Relaxed structures from a DFT study of the asymmetric 40.5° grain boundary (5 -14 3)/(-5 -13 6) (Σ23) in CsCl-type RuAl

They can include metastable forms and reference structures, such as a clean host or a free molecule. Learned potentials proposed many of the starting structures, and made any amorphous part.

A form of the boundary (155 Al and 155 Ru atoms), relaxed in r2SCAN:
310
Lattice="9.8936 0 -0.002 0.8994 13.6404 -0.0007 -4.8781 -3.304 31.0832" pbc="T T T"
Al 0 0 0
Ru 4.947 0 0
Ru 1.342 8.719 0.2
Al 6.295 8.733 0.21
Al 1.814 3.781 0.358
Ru 6.757 3.796 0.38
Ru 3.134 12.504 0.606
Al 8.107 12.525 0.58
Al 3.584 7.594 0.808
Ru 8.541 7.592 0.799
Ru 4.055 2.66 0.973
Al 9.007 2.659 0.963
Al 5.391 11.386 1.192
Ru 10.332 11.399 1.208
Al 0.914 6.469 1.363
Ru 5.851 6.468 1.354
Ru 1.342 1.534 1.577
Al 6.314 1.534 1.555
Al 2.681 10.245 1.783
Ru 7.646 10.28 1.796
Ru 3.15 5.328 1.95
Al 8.103 5.331 1.968
Al 3.582 0.387 2.147
Ru 8.544 0.415 2.187
Ru 4.942 9.141 2.373
Al 9.901 9.148 2.372
Ru 0.489 4.197 2.503
Al 5.42 4.215 2.523
Ru 6.769 12.919 2.745
Al 1.783 12.939 2.79
Al 7.188 8.014 2.949
Ru 2.231 8.004 2.978
Al 2.694 3.064 3.132
Ru 7.67 3.061 3.134
Ru 4.02 11.787 3.343
Al 8.977 11.853 3.417
Al 4.498 6.878 3.521
Ru 9.471 6.897 3.524
Ru 4.921 1.931 3.672
Al -0.018 1.963 3.768
Ru 1.344 10.694 3.961
Al 6.296 10.69 3.96
Al 1.77 5.76 4.132
Ru 6.777 5.746 4.17
Ru 2.255 0.815 4.337
Al 7.181 0.84 4.379
Al 3.527 9.521 4.539
Ru 8.52 9.604 4.524
Al 9.09 4.611 4.556
Ru 4.041 4.629 4.657
Al 4.535 -0.296 4.793
Ru -0.473 -0.231 5.013
Al 6.207 3.445 5.098
Ru 5.824 8.409 5.133
Al 0.855 8.445 5.205
Ru 1.34 3.51 5.31
Al 8.157 7.427 5.519
Al 2.594 12.247 5.576
Ru 3.099 7.281 5.715
Ru 7.564 12.256 5.753
Al 3.554 2.407 5.878
Al -0.066 11.104 5.964
Ru 4.803 11.113 6
Ru 8.407 2.519 6.129
Al 5.275 6.194 6.237
Al 0.881 1.351 6.4
Ru 5.717 1.324 6.482
Ru 0.285 6.162 6.497
Al 7.602 5.026 6.611
Al 2.73 4.983 6.72
Al 7.063 9.942 6.67
Ru 2.084 10.002 6.907
Ru 3.397 -0.035 7.061
Al 8.145 0.187 7.106
Al 4.396 8.878 7.165
Ru 5.171 3.889 7.407
Al 0.239 3.765 7.451
Ru 9.268 8.946 7.464
Ru 7.246 7.204 7.757
Al 2.135 7.475 7.888
Ru 0.865 -0.417 8.058
Ru 2.284 2.518 8.231
Al 5.222 11.479 8.324
Ru 5.694 -0.065 8.447
Ru 0.157 11.363 8.393
Al 7.014 2.352 8.484
Ru 4.612 6.76 8.685
Ru 8.283 4.532 8.803
Al -0.28 6.708 8.95
Ru 7.632 11.067 9.036
Al 3.462 4.56 9.105
Ru -0.514 1.766 9.24
Al 6.132 8.917 9.292
Al 2.607 11.08 9.344
Ru 1.083 9.05 9.352
Ru 2.989 -0.321 9.525
Al 4.339 1.904 9.636
Al 7.979 -0.341 9.7
Al 0.722 4.007 10.004
Ru 5.717 4.037 10.01
Ru 1.99 6.302 10.13
Al 6.961 6.292 10.151
Ru 8.396 8.468 10.219
Al 3.453 8.4 10.305
Ru 4.771 10.625 10.562
Ru 0.331 -0.803 10.668
Al -0.228 10.66 10.745
Al 5.238 -0.89 10.829
Al 1.594 1.415 10.76
Ru 6.531 1.353 10.815
Al 7.96 3.479 11.106
Ru 2.953 3.532 11.169
Ru -0.66 5.734 11.284
Al 4.299 5.787 11.312
Ru 5.647 7.953 11.513
Al 0.655 7.906 11.619
Ru 2.088 10.115 11.686
Al 7.045 10.134 11.677
Al -1.077 0.905 12.003
Ru 3.831 0.876 12.029
Al 3.41 12.316 11.957
Ru 8.363 12.352 11.955
Ru 0.27 3.038 12.272
Al 5.207 3.046 12.316
Al 1.573 5.271 12.497
Ru 6.55 5.26 12.475
Ru 2.946 7.448 12.688
Al 7.907 7.455 12.655
Ru -0.664 9.644 12.94
Al 4.298 9.632 12.92
Al 0.745 11.828 13.098
Ru 5.667 11.82 13.118
Ru 1.148 0.41 13.216
Al 6.066 0.423 13.25
Ru 7.463 2.574 13.442
Al 2.511 2.573 13.495
Al -1.099 4.773 13.648
Ru 3.843 4.781 13.667
Ru 0.231 6.966 13.918
Al 5.198 6.971 13.874
Al 1.611 9.168 14.061
Ru 6.558 9.163 14.063
Ru 2.966 11.357 14.296
Al 7.899 11.353 14.315
Ru -1.547 -0.079 14.406
Al 3.393 -0.065 14.416
Al -0.196 2.102 14.655
Ru 4.754 2.112 14.658
Ru 1.139 4.301 14.844
Al 6.104 4.313 14.819
Al 2.51 6.494 15.053
Ru 7.456 6.498 15.05
Al -1.112 8.704 15.285
Ru 3.85 8.694 15.252
Ru 0.274 10.882 15.457
Al 5.219 10.863 15.485
Al 0.69 -0.528 15.597
Ru 5.634 -0.547 15.625
Ru 2.059 1.641 15.83
Al 7.02 1.631 15.798
Ru -1.548 3.837 16.032
Al 3.399 3.841 16.029
Ru 4.77 6.034 16.238
Al -0.196 6.022 16.264
Ru 1.154 8.223 16.424
Al 6.105 8.233 16.428
Al 2.515 10.4 16.666
Ru 7.456 10.414 16.676
Al -1.991 -1.018 16.767
Ru 2.943 -1.022 16.786
Ru -0.649 1.172 17.019
Al 4.298 1.167 17.021
Al 0.71 3.364 17.208
Ru 5.678 3.369 17.165
Ru 2.066 5.554 17.415
Al 7.007 5.563 17.434
Ru -1.554 7.761 17.64
Al 3.398 7.762 17.588
Al -0.158 9.912 17.832
Ru 4.761 9.925 17.866
Ru 0.242 -1.484 17.964
Al 5.164 -1.493 17.984
Ru 6.573 0.692 18.142
Al 1.611 0.703 18.162
Al -1.998 2.881 18.427
Ru 2.963 2.887 18.394
Ru -0.642 5.075 18.607
Al 4.335 5.064 18.585
Al 0.702 7.29 18.766
Ru 5.639 7.297 18.81
Ru -2.454 -2.017 19.127
Al 2.499 -1.981 19.125
Al 6.986 9.431 19.08
Ru 2.077 9.459 19.053
Al -1.136 0.201 19.405
Ru 3.82 0.22 19.397
Al 5.254 2.429 19.463
Ru 0.261 2.382 19.569
Al 1.61 4.548 19.77
Ru 6.569 4.602 19.798
Ru 2.956 6.803 19.913
Al -2.051 6.856 19.977
Al 6.136 -0.325 20.337
Al 4.314 8.92 20.322
Ru -0.622 8.983 20.267
Al 0.671 11.225 20.253
Ru 5.577 11.139 20.415
Ru 1.138 -0.29 20.52
Al 2.456 1.935 20.777
Ru -2.487 1.867 20.863
Al -1.053 4.043 20.932
Ru 3.918 4.033 20.952
Ru 0.191 6.298 21.073
Al 5.186 6.328 21.078
Al 1.57 8.431 21.446
Al -2.071 10.676 21.382
Ru 2.92 10.656 21.557
Al 3.302 -0.745 21.738
Ru 4.825 1.285 21.73
Al -0.223 1.418 21.79
Ru 6.422 8.569 21.842
Ru -1.723 -0.732 22.046
Al 2.446 5.775 21.977
Al 6.189 3.627 22.133
Ru -2.375 5.803 22.279
Ru 1.297 3.576 22.397
Al -1.106 7.983 22.598
Ru 0.214 10.4 22.635
Ru 5.752 -1.028 22.689
Al 0.687 -1.144 22.758
Ru 3.625 7.818 22.851
Ru 5.044 10.752 23.024
Al 3.774 2.86 23.194
Ru -1.337 3.131 23.325
Ru -3.359 1.39 23.618
Al 5.67 6.57 23.631
Ru 0.737 6.446 23.675
Al 1.513 1.457 23.917
Al -2.237 10.148 23.976
Ru 2.512 10.37 24.021
Ru 3.825 0.333 24.175
Al -1.155 0.393 24.412
Al 3.179 5.353 24.362
Al -1.693 5.309 24.471
Ru 5.623 4.173 24.585
Ru 0.192 9.011 24.6
Al 5.027 8.985 24.683
Al 0.633 4.141 24.845
Ru -2.498 7.816 24.953
Ru 1.106 -0.778 25.082
Al 5.974 -0.769 25.118
Al 2.355 7.928 25.204
Ru -1.656 -1.921 25.329
Ru 2.81 3.054 25.367
Al 3.314 -1.911 25.506
Al -2.248 2.908 25.563
Ru 4.569 6.825 25.772
Ru 0.085 1.926 25.949
Al 5.054 1.89 25.878
Al -0.299 6.89 25.985
Ru 6.382 10.566 26.069
Al 1.373 10.631 26.289
Ru 1.868 5.706 26.425
Al 2.382 0.814 26.543
Al -3.181 5.725 26.526
Ru -2.612 0.732 26.558
Al -1.272 9.495 26.703
Ru 3.654 9.52 26.745
Ru -0.869 4.59 26.912
Al 4.138 4.575 26.95
Al -0.388 -0.354 27.122
Ru 4.565 -0.359 27.121
Al 5.926 8.372 27.315
Ru 0.987 8.404 27.41
Ru -3.563 3.439 27.558
Al 1.411 3.458 27.561
Al -3.068 -1.517 27.665
Ru 1.888 -1.452 27.739
Ru -1.761 7.275 27.948
Al 3.214 7.271 27.95
Al -1.279 2.321 28.133
Ru 3.677 2.331 28.104
Ru -0.861 -2.583 28.337
Al 4.125 -2.603 28.292
Al 0.489 6.12 28.56
Ru 5.42 6.138 28.579
Al -3.992 1.188 28.71
Ru 0.967 1.194 28.709
Ru -2.635 9.92 28.895
Al 2.326 9.948 28.935
Al -2.195 5.004 29.114
Ru 2.759 5.007 29.132
Ru -1.737 0.056 29.287
Al 3.228 0.09 29.3
Al -0.405 8.801 29.527
Ru 4.567 8.802 29.505
Ru 0.057 3.867 29.728
Al 4.994 3.866 29.719
Ru -4.423 -1.064 29.874
Al 0.518 -1.051 29.89
Al -3.098 7.676 30.119
Ru 1.854 7.676 30.109
Ru -2.633 2.743 30.283
Al 2.324 2.741 30.274
Al -2.198 -2.189 30.502
Ru 2.775 -2.169 30.476
Ru -0.849 6.539 30.703
Al 4.094 6.554 30.725
Al -0.387 1.602 30.872
Ru 4.567 1.617 30.882

A form of the boundary (155 Al and 155 Ru atoms), relaxed in r2SCAN:
310
Lattice="9.8936 0 -0.0058 0.8994 13.6404 -0.003 3.3347 -4.2585 31.0796" pbc="T T T"
Al 0 0 0
Ru 4.947 0 0
Ru 1.35 8.715 0.188
Al 6.299 8.718 0.187
Al 1.779 3.796 0.416
Ru 6.74 3.786 0.418
Ru 3.151 12.508 0.574
Al 8.102 12.524 0.594
Al 3.608 7.585 0.759
Ru 8.553 7.596 0.785
Ru 4.032 2.66 0.987
Al 9.002 2.681 0.995
Al 5.4 11.388 1.184
Ru 10.349 11.389 1.175
Al 0.902 6.452 1.379
Ru 5.848 6.461 1.385
Ru 1.344 1.545 1.584
Al 6.284 1.544 1.605
Al 2.709 10.256 1.745
Ru 7.657 10.264 1.745
Ru 3.146 5.327 1.974
Al 8.112 5.333 1.969
Al 3.597 0.406 2.162
Ru 8.55 0.43 2.164
Ru 4.953 9.125 2.338
Al 9.906 9.13 2.362
Al 5.381 4.177 2.551
Ru 10.34 4.206 2.611
Al 1.81 12.942 2.748
Ru 6.745 12.938 2.761
Ru 2.287 7.994 2.905
Al 7.225 8.014 2.924
Al 2.676 3.092 3.179
Ru 7.66 3.083 3.172
Ru 4.032 11.794 3.341
Al 8.99 11.803 3.322
Al 4.486 6.857 3.542
Ru 9.471 6.862 3.545
Ru 4.917 1.948 3.795
Al 9.87 1.987 3.781
Ru 1.38 10.697 3.914
Al 6.301 10.678 3.904
Ru 6.716 5.726 4.083
Al 1.788 5.755 4.16
Ru 2.257 0.847 4.325
Al 7.211 0.854 4.328
Al 3.573 9.565 4.515
Ru 8.582 9.552 4.568
Ru 4.056 4.583 4.743
Al 8.967 4.646 4.797
Al 4.408 -0.36 4.905
Ru 9.407 -0.255 4.889
Ru 5.843 8.437 5.045
Al 10.888 8.421 4.959
Al 6.339 3.506 5.266
Ru 1.292 3.525 5.422
Al 8.01 7.257 5.499
Ru 7.622 12.225 5.513
Al 2.659 12.23 5.567
Ru 3.133 7.336 5.718
Al 9.97 11.233 5.918
Al 3.459 2.386 6.059
Ru 4.905 11.074 6.096
Ru 8.469 2.389 6.197
Al 0.842 1.187 6.288
Al 5.357 6.24 6.271
Ru 5.688 1.242 6.379
Ru 10.232 6.321 6.527
Al 7.088 10.02 6.625
Al 2.69 5.16 6.703
Ru 7.537 5.174 6.909
Ru 2.088 9.984 6.923
Al 9.399 8.841 7.021
Al 7.987 0.072 7.065
Al 4.538 8.8 7.103
Ru 3.001 0.098 7.261
Ru 5.08 3.906 7.452
Al 9.908 4.033 7.498
Al 5.311 -0.981 7.565
Ru 6.947 7.737 7.796
Ru 10.214 -0.787 7.892
Al 2.04 7.56 7.877
Ru 9.073 11.052 8.15
Al 3.964 11.294 8.279
Ru 6.129 1.713 8.607
Ru 1.16 1.884 8.567
Ru 4.078 6.287 8.674
Ru 7.513 3.762 8.822
Al 2.779 3.894 8.894
Al 8.843 6.255 8.879
Ru 6.449 10.607 9.088
Ru 10.13 8.448 9.218
Ru 8.543 1.306 9.382
Al 11.441 10.611 9.355
Al 5.27 8.419 9.499
Al 7.051 -0.822 9.637
Al 3.553 1.376 9.562
Ru 2.038 -0.683 9.707
Ru 11.179 5.757 9.802
Ru 4.98 3.552 9.994
Al 6.219 5.807 10.04
Al 9.816 3.552 10.094
Al 2.563 7.925 10.429
Ru 7.554 7.948 10.384
Ru 3.828 10.202 10.53
Ru 9.326 -1.243 10.582
Al 8.8 10.197 10.552
Al 4.409 -1.354 10.673
Ru 5.721 0.899 10.941
Al 10.618 0.976 10.996
Ru 2.199 3.071 11.102
Ru 8.398 5.254 11.221
Al 7.123 3.023 11.256
Al 3.445 5.295 11.259
Al 9.789 7.398 11.529
Ru 4.796 7.423 11.576
Al 6.146 9.687 11.691
Ru 11.075 9.655 11.684
Ru 7.491 11.875 11.893
Ru 3.065 0.385 11.984
Al 2.498 11.821 11.995
Al 7.993 0.399 12.069
Ru 9.329 2.608 12.344
Al 4.379 2.591 12.366
Al 10.672 4.815 12.4
Ru 5.695 4.799 12.464
Ru 2.11 6.95 12.69
Al 7.075 6.956 12.705
Al 3.417 9.174 12.899
Ru 8.395 9.182 12.876
Al 9.757 11.383 13.034
Ru 4.796 11.355 13.066
Al 5.237 -0.106 13.33
Ru 10.194 -0.072 13.275
Al 1.707 2.086 13.476
Ru 6.618 2.077 13.512
Ru 2.999 4.31 13.655
Al 7.932 4.329 13.653
Al 4.348 6.477 13.924
Ru 9.309 6.48 13.862
Ru 5.696 8.689 14.041
Al 10.644 8.687 14.035
Al 7.041 10.885 14.267
Ru 11.976 10.884 14.306
Ru 7.507 -0.57 14.45
Al 2.564 -0.547 14.406
Ru 3.917 1.628 14.684
Al 8.864 1.616 14.69
Al 5.247 3.842 14.841
Ru 10.203 3.832 14.803
Ru 6.609 6.02 15.063
Al 11.555 6.008 15.064
Ru 2.981 8.214 15.248
Al 7.945 8.232 15.218
Al 4.362 10.388 15.43
Ru 9.32 10.422 15.421
Ru 4.79 -1.046 15.659
Al 9.747 -1.011 15.651
Ru 11.129 1.162 15.833
Al 6.164 1.144 15.863
Al 2.555 3.369 16.017
Ru 7.501 3.356 16.018
Al 8.862 5.534 16.24
Ru 3.906 5.545 16.278
Ru 10.193 7.749 16.397
Al 5.245 7.761 16.391
Ru 6.603 9.946 16.631
Al 11.546 9.923 16.675
Ru 2.133 -1.508 16.775
Al 7.069 -1.509 16.814
Al 3.465 0.69 17.046
Ru 8.413 0.687 17.04
Ru 4.801 2.896 17.219
Al 9.762 2.9 17.157
Al 6.177 5.047 17.428
Ru 11.111 5.066 17.426
Ru 7.492 7.299 17.569
Al 12.402 7.29 17.605
Ru 3.915 9.448 17.806
Al 8.873 9.482 17.751
Al 4.352 -2.007 18.047
Ru 9.314 -1.979 18.015
Ru 5.715 0.194 18.205
Al 10.693 0.203 18.181
Al 7.034 2.42 18.376
Ru 12 2.426 18.391
Ru 8.415 4.578 18.617
Al 3.438 4.561 18.681
Ru 4.781 6.768 18.737
Al 9.731 6.786 18.715
Al 6.117 8.977 19.011
Al 11.611 -2.445 19.086
Ru 11.044 8.991 19.097
Ru 6.619 -2.498 19.188
Ru 3.035 -0.279 19.397
Al 7.963 -0.311 19.39
Ru 9.314 1.953 19.504
Al 4.321 1.978 19.551
Al 10.665 4.081 19.822
Al 6.986 6.353 19.825
Ru 5.712 4.122 19.86
Ru 11.911 6.305 19.979
Al 3.491 8.4 20.084
Ru 8.388 8.478 20.14
Al 9.701 10.73 20.408
Al 5.309 -0.821 20.528
Ru 4.783 10.62 20.499
Ru 10.282 -0.825 20.551
Ru 6.555 1.429 20.697
Al 11.547 1.451 20.652
Al 7.89 3.57 21.041
Al 4.294 5.824 20.987
Ru 9.13 5.824 21.086
Ru 2.931 3.619 21.279
Ru 12.072 10.06 21.374
Al 7.059 10.198 21.443
Al 10.557 8 21.519
Al 8.84 0.957 21.582
Al 2.668 -1.235 21.726
Ru 5.567 8.07 21.699
Ru 3.979 0.929 21.863
Ru 7.66 -1.231 21.993
Al 5.267 3.121 22.202
Al 11.33 5.482 22.187
Ru 6.597 5.614 22.259
Ru 10.032 3.089 22.407
Ru 12.95 7.492 22.513
Ru 7.98 7.663 22.474
Al 10.146 -1.918 22.801
Ru 5.036 -1.676 22.931
Al 12.07 1.816 23.204
Ru 3.895 10.163 23.189
Ru 7.162 1.64 23.285
Al 8.799 10.357 23.516
Al 4.201 5.343 23.583
Ru 9.029 5.471 23.629
Ru 11.109 9.279 23.819
Al 9.571 0.576 23.977
Al 6.123 9.305 24.016
Al 4.711 0.535 24.059
Ru 12.022 -0.608 24.158
Ru 6.573 4.202 24.172
Al 11.419 4.217 24.378
Al 7.022 -0.643 24.456
Ru 3.877 3.056 24.554
Ru 8.421 8.135 24.702
Al 8.752 3.136 24.81
Al 13.268 8.189 24.793
Ru 5.64 6.987 24.884
Ru 9.205 -1.698 24.985
Al 10.651 6.991 25.022
Al 4.14 -1.856 25.163
Ru 10.976 2.041 25.363
Al 11.451 -2.854 25.514
Ru 6.488 -2.849 25.568
Al 6.1 2.119 25.582
Ru 12.817 5.851 25.659
Al 7.77 5.87 25.815
Ru 8.267 0.939 26.036
Al 3.221 0.955 26.122
Ru 4.703 9.631 26.192
Al 9.701 9.736 26.175
Al 5.142 4.73 26.284
Ru 10.054 4.793 26.338
Ru 5.527 -0.175 26.513
Al 10.537 -0.188 26.566
Al 6.899 8.522 26.752
Ru 11.853 8.529 26.756
Al 12.322 3.621 26.921
Ru 7.393 3.651 26.997
Al 7.809 -1.302 27.177
Ru 12.73 -1.321 27.167
Al 4.239 7.389 27.299
Ru 9.192 7.428 27.286
Ru 4.638 2.514 27.536
Al 9.624 2.519 27.538
Ru 10.078 -2.418 27.74
Al 5.119 -2.427 27.759
Ru 6.45 6.293 27.909
Al 11.434 6.284 27.902
Al 6.884 1.362 28.157
Ru 11.823 1.383 28.175
Ru 7.365 -3.561 28.32
Al 12.299 -3.566 28.333
Ru 3.769 5.17 28.47
Al 8.729 5.199 28.53
Al 4.203 0.246 28.718
Ru 9.157 0.251 28.743
Ru 5.56 8.946 28.917
Al 10.512 8.97 28.919
Al 5.998 4.043 29.112
Ru 10.964 4.049 29.107
Ru 6.453 -0.888 29.336
Al 11.4 -0.879 29.336
Al 7.826 7.832 29.475
Ru 12.765 7.832 29.497
Ru 8.261 2.915 29.696
Al 13.208 2.924 29.702
Ru 3.761 -2.013 29.906
Al 8.71 -2.012 29.896
Al 5.107 6.695 30.085
Ru 10.078 6.716 30.094
Ru 5.557 1.78 30.296
Al 10.501 1.791 30.322
Al 6.007 -3.148 30.487
Ru 10.958 -3.131 30.507
Ru 7.369 5.59 30.663
Al 12.331 5.58 30.665
Al 7.811 0.659 30.894
Ru 12.76 0.661 30.892

A form of the boundary (155 Al and 155 Ru atoms), relaxed in r2SCAN:
310
Lattice="9.8936 0 -0.0047 0.8994 13.6404 0.0024 -4.8433 -3.3727 31.0887" pbc="T T T"
Al 0 0 0
Ru 4.947 0 0
Ru 1.347 8.719 0.195
Al 6.291 8.733 0.21
Al 1.808 3.781 0.365
Ru 6.757 3.793 0.383
Ru 3.134 12.505 0.596
Al 8.109 12.524 0.578
Al 3.59 7.598 0.812
Ru 8.537 7.587 0.794
Ru 4.05 2.657 0.976
Al 9.009 2.659 0.976
Al 5.39 11.389 1.193
Ru 10.34 11.4 1.196
Al 0.913 6.469 1.362
Ru 5.853 6.466 1.352
Ru 1.349 1.531 1.585
Al 6.312 1.537 1.561
Al 2.69 10.251 1.782
Ru 7.649 10.277 1.782
Ru 3.151 5.328 1.951
Al 8.103 5.328 1.973
Al 3.571 0.381 2.166
Ru 8.549 0.412 2.19
Ru 4.945 9.144 2.377
Al 9.894 9.139 2.353
Ru 0.493 4.198 2.51
Al 5.42 4.211 2.525
Ru 6.771 12.924 2.742
Al 1.802 12.939 2.791
Al 7.187 8.016 2.949
Ru 2.229 8.004 2.973
Al 2.695 3.061 3.144
Ru 7.666 3.063 3.145
Ru 4.033 11.786 3.375
Al 8.976 11.848 3.399
Al 4.503 6.901 3.516
Ru 9.471 6.895 3.521
Ru 4.912 1.92 3.681
Al -0.015 1.968 3.765
Ru 1.324 10.674 3.934
Al 6.315 10.694 3.937
Al 1.766 5.761 4.137
Ru 6.773 5.75 4.17
Ru 2.255 0.816 4.43
Al 7.18 0.837 4.373
Al 3.516 9.523 4.531
Ru 8.528 9.602 4.519
Al 9.096 4.608 4.558
Ru 4.046 4.666 4.648
Al 4.549 -0.315 4.807
Ru -0.471 -0.236 4.983
Al 6.19 3.43 5.098
Ru 5.821 8.438 5.145
Al 0.855 8.437 5.199
Ru 1.346 3.505 5.326
Al 8.153 7.424 5.513
Al 2.585 12.174 5.504
Ru 3.097 7.292 5.718
Ru 7.57 12.246 5.728
Al 3.626 2.519 5.847
Al -0.046 11.109 5.958
Ru 4.843 11.095 6.042
Ru 8.382 2.521 6.14
Al 5.283 6.224 6.236
Al 0.742 1.391 6.447
Ru 5.715 1.253 6.526
Ru 0.288 6.16 6.496
Al 7.596 5.017 6.601
Al 2.74 4.999 6.727
Al 7.13 9.92 6.683
Ru 2.092 10.017 6.907
Al 8.187 0.152 7.104
Al 3.327 0.16 7.17
Al 4.394 8.842 7.203
Ru 5.23 3.938 7.403
Al 0.247 3.785 7.458
Ru 9.291 8.911 7.456
Ru 7.265 7.178 7.758
Ru 0.912 -0.557 7.886
Al 2.127 7.465 7.892
Ru 2.318 2.458 8.188
Ru 5.222 11.362 8.279
Ru 5.741 -0.147 8.433
Ru 0.09 11.328 8.396
Al 7.018 2.337 8.494
Ru 4.619 6.733 8.703
Ru 8.274 4.516 8.8
Al -0.274 6.693 8.96
Al 3.492 4.514 9.097
Ru 7.634 11.013 9.091
Ru -0.485 1.742 9.188
Al 6.103 8.9 9.266
Al 2.67 11.037 9.263
Ru 1.093 9.036 9.362
Ru 3.056 -0.378 9.551
Al 7.983 -0.351 9.696
Al 4.367 1.848 9.666
Al 0.723 3.976 10.017
Ru 5.731 4.005 10.03
Ru 1.996 6.251 10.113
Al 6.96 6.278 10.149
Ru 8.392 8.462 10.221
Al 3.439 8.351 10.316
Ru 0.376 -0.841 10.581
Ru 4.778 10.598 10.622
Al 5.265 -0.909 10.844
Ru 6.564 1.327 10.825
Al 1.598 1.383 10.768
Al -0.183 10.636 10.767
Al 7.977 3.456 11.104
Ru 2.963 3.495 11.159
Ru -0.659 5.711 11.285
Al 4.304 5.757 11.311
Ru 5.647 7.941 11.512
Al 0.672 7.873 11.612
Ru 2.137 10.093 11.672
Al 7.065 10.1 11.711
Ru 3.853 0.848 12.041
Al -1.043 0.863 11.989
Al 3.418 12.309 11.959
Ru 8.386 12.321 11.952
Ru 0.279 3.012 12.275
Al 5.217 3.009 12.324
Al 1.585 5.24 12.489
Ru 6.558 5.237 12.475
Ru 2.953 7.412 12.692
Al 7.916 7.43 12.656
Ru -0.638 9.613 12.946
Al 4.306 9.588 12.971
Al 0.775 11.807 13.074
Ru 5.674 11.781 13.122
Ru 1.157 0.381 13.214
Al 6.085 0.389 13.262
Ru 7.478 2.544 13.439
Al 2.523 2.544 13.487
Al -1.091 4.746 13.65
Ru 3.853 4.75 13.667
Ru 0.244 6.938 13.916
Al 5.207 6.939 13.879
Al 1.635 9.139 14.059
Ru 6.576 9.125 14.074
Ru 2.976 11.334 14.3
Al 7.909 11.323 14.318
Ru -1.532 -0.113 14.401
Al 3.407 -0.094 14.418
Al -0.186 2.073 14.652
Ru 4.768 2.081 14.665
Ru 1.149 4.273 14.841
Al 6.117 4.282 14.819
Al 2.523 6.46 15.057
Ru 7.469 6.467 15.053
Al -1.097 8.674 15.294
Ru 3.862 8.657 15.272
Ru 0.29 10.855 15.449
Al 5.232 10.827 15.491
Al 0.703 -0.552 15.596
Ru 5.645 -0.581 15.638
Ru 2.073 1.618 15.815
Al 7.032 1.6 15.793
Ru -1.534 3.807 16.035
Al 3.412 3.814 16.03
Ru 4.785 6.001 16.246
Al -0.182 5.992 16.268
Ru 1.167 8.193 16.422
Al 6.121 8.201 16.435
Al 2.528 10.368 16.669
Ru 7.467 10.387 16.686
Ru 2.959 -1.06 16.787
Al -1.974 -1.049 16.769
Ru -0.641 1.149 17.013
Al 4.3 1.135 17.028
Al 0.728 3.335 17.208
Ru 5.691 3.336 17.171
Ru 2.082 5.524 17.42
Al 7.026 5.528 17.437
Ru -1.543 7.731 17.648
Al 3.412 7.73 17.601
Al -0.15 9.885 17.825
Ru 4.778 9.893 17.873
Ru 0.261 -1.506 17.965
Al 5.159 -1.533 18.013
Al 1.629 0.686 18.116
Ru 6.573 0.661 18.141
Al -1.981 2.844 18.432
Ru 2.982 2.862 18.395
Ru -0.623 5.038 18.612
Al 4.35 5.035 18.598
Al 0.718 7.265 18.763
Ru 5.656 7.262 18.812
Ru 2.082 9.426 19.046
Ru -2.451 -2.047 19.135
Al 2.517 -2.035 19.128
Al 6.978 9.411 19.098
Al -1.13 0.174 19.376
Ru 3.798 0.182 19.415
Al 5.263 2.401 19.475
Ru 0.288 2.333 19.575
Al 1.631 4.518 19.776
Ru 6.594 4.563 19.802
Ru 2.972 6.779 19.928
Al -2.043 6.819 19.983
Al 0.67 11.183 20.243
Al 6.118 -0.362 20.321
Ru -0.629 8.947 20.262
Al 4.337 8.891 20.319
Ru 1.157 -0.324 20.465
Ru 5.559 11.115 20.506
Al 2.496 1.923 20.771
Ru -2.457 1.812 20.866
Al -1.025 3.997 20.938
Ru 3.939 4.023 20.974
Ru 0.204 6.269 21.057
Al 5.212 6.298 21.07
Al 1.568 8.427 21.421
Al -2.048 10.625 21.391
Ru 2.879 10.652 21.536
Ru 4.842 1.238 21.725
Al 3.265 -0.763 21.824
Al -0.168 1.374 21.821
Ru 6.42 8.532 21.899
Ru -1.699 -0.738 21.996
Al 2.443 5.76 21.99
Al 6.209 3.581 22.127
Ru -2.339 5.759 22.287
Ru 1.316 3.541 22.384
Al -1.083 7.937 22.593
Ru 5.845 -1.053 22.691
Ru 0.193 10.421 22.654
Ru 0.713 -1.088 22.808
Ru 3.617 7.816 22.899
Al 3.808 2.809 23.195
Ru 5.022 10.831 23.201
Ru -1.33 3.096 23.329
Ru -3.356 1.363 23.631
Al 5.687 6.489 23.629
Ru 0.705 6.336 23.685
Al 1.541 1.432 23.884
Al 2.608 10.114 23.917
Al -2.252 10.122 23.983
Ru 3.842 0.257 24.18
Al -1.195 0.354 24.404
Al 3.195 5.275 24.36
Al -1.661 5.258 24.486
Ru 5.647 4.114 24.592
Al 5.193 8.883 24.64
Ru 0.22 9.021 24.561
Al 0.652 4.05 24.851
Ru -2.447 7.753 24.947
Ru 1.092 -0.821 25.045
Al 5.981 -0.835 25.129
Al 2.309 7.755 25.24
Ru -1.635 -1.972 25.359
Ru 2.838 2.982 25.369
Al 3.349 -1.9 25.583
Al -2.218 2.85 25.575
Ru 4.588 6.769 25.761
Ru 0.114 1.836 25.942
Al 5.08 1.837 25.888
Al -0.255 6.844 25.989
Ru 6.405 10.51 26.104
Al 1.386 10.589 26.28
Ru 1.889 5.609 26.439
Al -3.161 5.666 26.529
Ru -2.593 0.672 26.568
Al 2.419 0.751 26.556
Al -1.245 9.437 26.714
Ru 3.68 9.458 26.657
Ru -0.838 4.524 26.917
Al 4.169 4.513 26.95
Al -0.38 -0.42 27.151
Ru 4.611 -0.399 27.153
Al 5.95 8.306 27.322
Ru 1.023 8.354 27.406
Ru -3.536 3.379 27.566
Al 1.432 3.373 27.571
Al -3.041 -1.574 27.688
Ru 1.902 -1.512 27.712
Ru -1.731 7.211 27.942
Al 3.24 7.213 27.943
Al -1.252 2.258 28.138
Ru 3.706 2.27 28.114
Al 4.133 -2.665 28.296
Ru -0.836 -2.65 28.345
Al 0.515 6.064 28.562
Ru 5.442 6.076 28.577
Al -3.959 1.135 28.734
Ru 0.99 1.13 28.71
Ru -2.614 9.862 28.897
Al 2.364 9.893 28.921
Al -2.168 4.947 29.114
Ru 2.783 4.946 29.137
Ru -1.714 -0.003 29.305
Al 3.245 0.023 29.305
Al -0.377 8.737 29.526
Ru 4.586 8.744 29.502
Ru 0.082 3.808 29.735
Al 5.022 3.806 29.725
Ru -4.405 -1.126 29.891
Al 0.545 -1.115 29.894
Al -3.074 7.615 30.111
Ru 1.885 7.617 30.111
Ru -2.602 2.687 30.293
Al 2.345 2.676 30.275
Al -2.174 -2.25 30.509
Ru 2.801 -2.231 30.491
Ru -0.822 6.481 30.704
Al 4.127 6.493 30.722
Al -0.356 1.541 30.877
Ru 4.588 1.555 30.892
